Relaxed structures: Fm-3m Al(100) on Pbam Ru5Si3(010)

8 cells of Al(100) on 3 of Ru5Si3(010), with [001] along [001]; the film is strained by +1.0% and −1.4% in the plane and +0.4% along its normal. The learned potential PET-MAD placed the film on the substrate, for up to three pairs of terminations. DFT then relaxed up to 6 Å on each side of the interface, with the rest of the substrate held and the rest of the film rigid, and the same atoms of each slab alone.

The interface (Al48Ru45Si27), relaxed in r2SCAN+rVV10:
120
Lattice="4.0162 0 0 0 15.6947 0 0 0 38.4" pbc="T T F"
Si 0.001 5.194 6.525
Si 0.001 10.425 6.525
Si 0.001 15.657 6.525
Ru 0.002 2.482 6.609
Ru 0.002 7.714 6.609
Ru 0.002 12.945 6.609
Ru 2.01 4.418 7.451
Ru 2.01 9.65 7.451
Ru 2.01 14.881 7.451
Si 2.01 2.003 7.866
Si 2.01 7.235 7.866
Si 2.01 12.467 7.866
Ru 0 0.781 8.747
Ru 0 6.012 8.747
Ru 0 11.244 8.747
Ru 4.015 3.409 9.152
Ru 4.015 8.64 9.152
Ru 4.015 13.872 9.152
Si 2.009 4.576 9.938
Si 2.009 9.807 9.938
Si 2.009 15.039 9.938
Ru 2.008 1.747 10.299
Ru 2.008 6.979 10.299
Ru 2.008 12.211 10.299
Si 0 2.618 11.371
Ru 4.015 5.219 11.36
Si 0 7.849 11.371
Ru 4.015 10.45 11.36
Si 0 13.081 11.371
Ru 4.015 15.682 11.36
Ru 2.008 3.482 12.419
Ru 2.008 8.714 12.419
Ru 2.008 13.945 12.419
Si 2.008 0.68 12.684
Si 2.008 5.912 12.684
Si 2.008 11.143 12.684
Ru 0 1.791 13.569
Ru 0 7.023 13.569
Ru 0 12.255 13.569
Ru 0 4.407 14.018
Ru 0 9.639 14.018
Ru 0 14.87 14.018
Si 2.008 3.196 14.824
Si 2.008 8.371 14.783
Si 2.008 13.799 14.871
Ru 2.008 11.406 15.08
Ru 2.008 0.768 15.197
Ru 2.008 6.014 15.193
Ru 0 2.585 16.216
Si 0 10.603 16.185
Ru 0 13.059 16.207
Si 0 5.174 16.263
Ru 0 7.785 16.252
Si 0 15.584 16.294
Ru 2.008 9.606 17.028
Ru 2.008 4.252 17.318
Si 2.008 1.825 17.439
Ru 2.008 14.73 17.396
Si 2.008 7.151 17.536
Si 2.008 12.352 17.599
Ru 0 0.828 18.489
Ru 0 6.05 18.462
Ru 0 11.313 18.489
Ru 0 8.657 18.723
Ru 0 3.514 19.038
Si 2.008 9.732 19.346
Si 2.008 4.872 19.6
Si 2.008 15.455 19.569
Ru 0 14.036 19.891
Ru 2.008 2.125 19.989
Ru 2.008 7.322 20.112
Ru 2.008 11.889 20.235
Al 0 0.627 21.019
Al 0 3.536 21.479
Al 0 7.719 21.488
Al 0 11.915 21.605
Al 2.008 13.937 21.669
Al 2.008 9.765 21.794
Al 2.008 5.796 22.027
Al 2.008 1.804 22.334
Al 0 9.719 23.716
Al 2.008 11.718 23.744
Al 2.008 3.888 23.934
Al 0 5.842 23.875
Al 2.008 7.798 23.89
Al 0 13.59 23.906
Al 0 1.843 24.021
Al 2.008 15.462 23.966
Al 0 3.855 25.931
Al 0 7.781 25.925
Al 2.008 9.736 25.889
Al 0 11.628 25.904
Al 0 15.551 25.948
Al 2.008 1.851 25.984
Al 2.008 5.832 25.954
Al 2.008 13.546 25.96
Al 0 1.857 27.988
Al 2.008 3.819 27.988
Al 0 5.781 27.988
Al 2.008 7.743 27.988
Al 0 9.704 27.988
Al 2.008 11.666 27.988
Al 0 13.628 27.988
Al 2.008 15.59 27.988
Al 2.008 1.857 30.005
Al 0 3.819 30.005
Al 2.008 5.78 30.005
Al 0 7.742 30.005
Al 2.008 9.704 30.005
Al 0 11.666 30.005
Al 2.008 13.628 30.005
Al 0 15.59 30.005
Al 0.002 1.855 32.038
Al 2.01 3.817 32.038
Al 0.002 5.779 32.038
Al 2.01 7.741 32.038
Al 0.002 9.703 32.038
Al 2.01 11.664 32.038
Al 0.002 13.626 32.038
Al 2.01 15.588 32.038

The strained slab of Fm-3m Al(100) alone (Al48), relaxed in r2SCAN+rVV10:
48
Lattice="4.0162 0 0 0 15.6947 0 0 0 24" pbc="T T F"
Al 2.012 1.778 6.939
Al 0.004 3.74 6.939
Al 2.012 5.701 6.939
Al 0.004 7.663 6.939
Al 2.012 9.625 6.939
Al 0.004 11.587 6.939
Al 2.012 13.549 6.939
Al 0.004 15.511 6.939
Al 0.001 1.778 8.972
Al 2.01 3.74 8.972
Al 0.001 5.702 8.972
Al 2.01 7.663 8.972
Al 0.001 9.625 8.972
Al 2.01 11.587 8.972
Al 0.001 13.549 8.972
Al 2.01 15.511 8.972
Al 2.009 1.778 10.988
Al 0.001 3.739 10.988
Al 2.009 5.701 10.988
Al 0.001 7.663 10.988
Al 2.009 9.625 10.988
Al 0.001 11.587 10.988
Al 2.009 13.549 10.988
Al 0.001 15.51 10.988
Al 0 1.778 13.011
Al 2.008 3.74 13.011
Al 0 5.702 13.011
Al 2.008 7.663 13.011
Al 0 9.625 13.011
Al 2.008 11.587 13.011
Al 0 13.549 13.011
Al 2.008 15.511 13.011
Al 2.008 1.777 15.027
Al 0 3.739 15.027
Al 2.008 5.701 15.027
Al 0 7.663 15.027
Al 2.008 9.625 15.027
Al 0 11.587 15.027
Al 2.008 13.548 15.027
Al 0 15.51 15.027
Al 0.002 1.776 17.061
Al 2.01 3.738 17.061
Al 0.002 5.7 17.061
Al 2.01 7.662 17.061
Al 0.002 9.623 17.061
Al 2.01 11.585 17.061
Al 0.002 13.547 17.061
Al 2.01 15.509 17.061

The interface (Al48Ru45Si27), relaxed in r2SCAN+rVV10:
120
Lattice="4.0162 0 0 0 15.6947 0 0 0 38.4" pbc="T T F"
Ru 2.009 4.869 6.574
Ru 2.009 10.1 6.574
Ru 2.009 15.332 6.574
Si 2.007 2.356 6.659
Si 2.007 7.587 6.659
Si 2.007 12.819 6.659
Ru 0.003 0.761 7.343
Ru 0.003 5.993 7.343
Ru 0.003 11.224 7.343
Ru 4.014 3.302 7.756
Ru 4.014 8.534 7.756
Ru 4.014 13.765 7.756
Si 2.009 4.409 8.841
Si 2.009 9.64 8.841
Si 2.009 14.872 8.841
Ru 2.009 1.724 9.013
Ru 2.009 6.956 9.013
Ru 2.009 12.187 9.013
Si 0.001 2.628 10.038
Ru 0 5.2 9.957
Si 0.001 7.86 10.038
Ru 0 10.432 9.957
Si 0.001 13.092 10.038
Ru 0 15.663 9.957
Ru 2.009 3.492 11.133
Ru 2.009 8.724 11.133
Ru 2.009 13.955 11.133
Si 2.008 0.68 11.359
Si 2.008 5.912 11.359
Si 2.008 11.143 11.359
Ru 0 1.791 12.244
Ru 0 7.023 12.244
Ru 0 12.255 12.244
Ru 0 4.407 12.693
Ru 0 9.639 12.693
Ru 0 14.87 12.693
Si 2.008 3.296 13.578
Si 2.008 8.527 13.578
Si 2.008 13.759 13.578
Ru 2.008 0.866 13.843
Ru 2.008 6.098 13.843
Ru 2.008 11.329 13.843
Ru 0 2.606 14.887
Si 0 5.219 14.876
Ru 0 7.869 14.882
Si 0 10.489 14.919
Ru 0 13.057 14.936
Si 0 15.685 14.895
Ru 2.008 4.344 15.939
Ru 2.008 9.616 15.974
Ru 2.008 14.815 15.957
Si 2.008 1.937 16.221
Si 2.008 7.199 16.223
Si 2.008 12.427 16.418
Ru 0 6.051 17.05
Ru 0 0.835 17.106
Ru 0 11.262 17.181
Ru 0 3.453 17.545
Ru 0 8.664 17.571
Ru 0 13.903 17.586
Si 2.008 4.596 18.344
Si 2.008 15.285 18.28
Si 2.008 9.829 18.408
Ru 2.008 6.934 18.703
Ru 2.008 1.903 18.786
Ru 2.008 12.176 18.984
Ru 4.016 5.196 19.711
Si 0 7.683 19.654
Si 0 13.075 19.719
Ru 4.016 0.005 19.794
Si 0 2.666 19.769
Ru 4.016 10.215 19.96
Al 2.008 14.262 20.782
Al 2.008 6.077 21.12
Al 2.008 1.444 21.185
Al 2.007 10.238 21.361
Al 4.015 4.144 21.917
Al 4.015 8.479 21.961
Al 4.015 11.916 21.957
Al 4.016 15.621 22.186
Al 4.015 2.176 23.731
Al 4.015 6.163 23.722
Al 2.007 8.075 23.678
Al 2.007 4.187 23.763
Al 2.007 11.889 23.799
Al 2.007 0.169 23.882
Al 4.015 13.799 23.955
Al 4.015 10.021 24.059
Al 2.007 2.189 25.801
Al 2.007 6.069 25.805
Al 4.015 0.21 25.907
Al 4.015 4.134 25.857
Al 4.015 7.989 25.87
Al 2.007 9.964 25.918
Al 2.007 13.909 25.882
Al 4.015 11.942 25.952
Al 2.007 0.182 27.914
Al 4.015 2.144 27.914
Al 2.007 4.105 27.914
Al 4.015 6.067 27.914
Al 2.007 8.029 27.914
Al 4.015 9.991 27.914
Al 2.007 11.953 27.914
Al 4.015 13.915 27.914
Al 4.014 0.181 29.93
Al 2.006 2.143 29.93
Al 4.014 4.105 29.93
Al 2.006 6.067 29.93
Al 4.014 8.029 29.93
Al 2.006 9.99 29.93
Al 4.014 11.952 29.93
Al 2.006 13.914 29.93
Al 2.008 0.18 31.964
Al 0 2.142 31.964
Al 2.008 4.104 31.964
Al 0 6.065 31.964
Al 2.008 8.027 31.964
Al 0 9.989 31.964
Al 2.008 11.951 31.964
Al 0 13.913 31.964

The interface (Al48Ru45Si27), relaxed in r2SCAN+rVV10:
120
Lattice="4.0162 0 0 0 15.6947 0 0 0 40.32" pbc="T T F"
Ru 4.013 0.756 7.452
Ru 4.013 5.988 7.452
Ru 4.013 11.219 7.452
Ru 4.014 3.445 7.649
Ru 4.014 8.677 7.649
Ru 4.014 13.909 7.649
Si 2.007 4.412 8.513
Si 2.007 9.644 8.513
Si 2.007 14.875 8.513
Ru 2.007 1.643 8.589
Ru 2.007 6.874 8.589
Ru 2.007 12.106 8.589
Si 4.016 2.653 9.847
Si 4.016 7.884 9.847
Si 4.016 13.116 9.847
Ru 0 0.028 9.895
Ru 0 5.26 9.895
Ru 0 10.491 9.895
Ru 2.008 3.442 10.852
Ru 2.008 8.674 10.852
Ru 2.008 13.905 10.852
Si 2.008 0.65 11.214
Si 2.008 5.881 11.214
Si 2.008 11.113 11.214
Ru 4.015 1.803 12.054
Ru 4.015 7.034 12.054
Ru 4.015 12.266 12.054
Ru 0 4.407 12.513
Ru 0 9.639 12.513
Ru 0 14.87 12.513
Si 2.008 3.296 13.398
Si 2.008 8.527 13.398
Si 2.008 13.759 13.398
Ru 2.008 0.866 13.663
Ru 2.008 6.098 13.663
Ru 2.008 11.329 13.663
Si 0 0 14.732
Ru 0 2.616 14.732
Si 0 5.232 14.732
Ru 0 7.847 14.732
Si 0 10.463 14.732
Ru 0 13.079 14.732
Ru 2.008 4.36 15.793
Ru 2.008 9.583 15.781
Ru 2.008 14.824 15.779
Si 2.008 1.93 16.045
Si 2.008 7.143 16.028
Si 2.008 12.387 16.015
Ru 0 0.856 16.944
Ru 0 11.309 16.921
Ru 0 6.071 16.956
Ru 0 3.475 17.443
Ru 0 8.705 17.389
Ru 0 13.928 17.381
Si 2.008 4.636 18.184
Si 2.008 9.874 18.181
Si 2.008 15.119 18.163
Ru 2.008 12.292 18.539
Ru 2.008 1.857 18.614
Ru 2.008 7.047 18.584
Si 0 7.919 19.6
Ru 0 10.514 19.621
Si 0 13.098 19.638
Ru 0 15.69 19.57
Si 0 2.648 19.712
Ru 0 5.236 19.706
Si 2.008 0.733 20.663
Si 2.008 6.05 20.717
Si 2.008 11.377 20.728
Ru 2.008 13.943 20.779
Ru 2.008 8.691 20.871
Ru 2.008 3.307 21.073
Al 0 10.039 22.038
Al 0 14.887 22.132
Al 0 7.105 22.155
Al 0 3.268 22.573
Al 2.008 12.877 22.947
Al 2.008 1.491 22.991
Al 2.008 5.045 23.023
Al 2.008 8.81 23.259
Al 0 1.176 24.715
Al 2.008 14.953 24.736
Al 0 5.049 24.846
Al 0 13.003 24.814
Al 0 9.018 24.947
Al 2.008 11.018 24.851
Al 2.008 6.951 25.015
Al 2.008 3.141 25.069
Al 0 14.902 26.847
Al 2.008 1.118 26.907
Al 0 7.048 26.931
Al 0 11.02 26.87
Al 2.008 12.967 26.925
Al 0 3.102 26.958
Al 2.008 5.073 26.997
Al 2.008 9.037 26.97
Al 0 1.168 28.965
Al 2.008 3.13 28.965
Al 0 5.092 28.965
Al 2.008 7.053 28.965
Al 0 9.015 28.965
Al 2.008 10.977 28.965
Al 0 12.939 28.965
Al 2.008 14.901 28.965
Al 2.007 1.168 30.981
Al 4.015 3.129 30.981
Al 2.007 5.091 30.981
Al 4.015 7.053 30.981
Al 2.007 9.015 30.981
Al 4.015 10.977 30.981
Al 2.007 12.939 30.981
Al 4.015 14.9 30.981
Al 0.001 1.166 33.014
Al 2.009 3.128 33.014
Al 0.001 5.09 33.014
Al 2.009 7.052 33.014
Al 0.001 9.014 33.014
Al 2.009 10.975 33.014
Al 0.001 12.937 33.014
Al 2.009 14.899 33.014
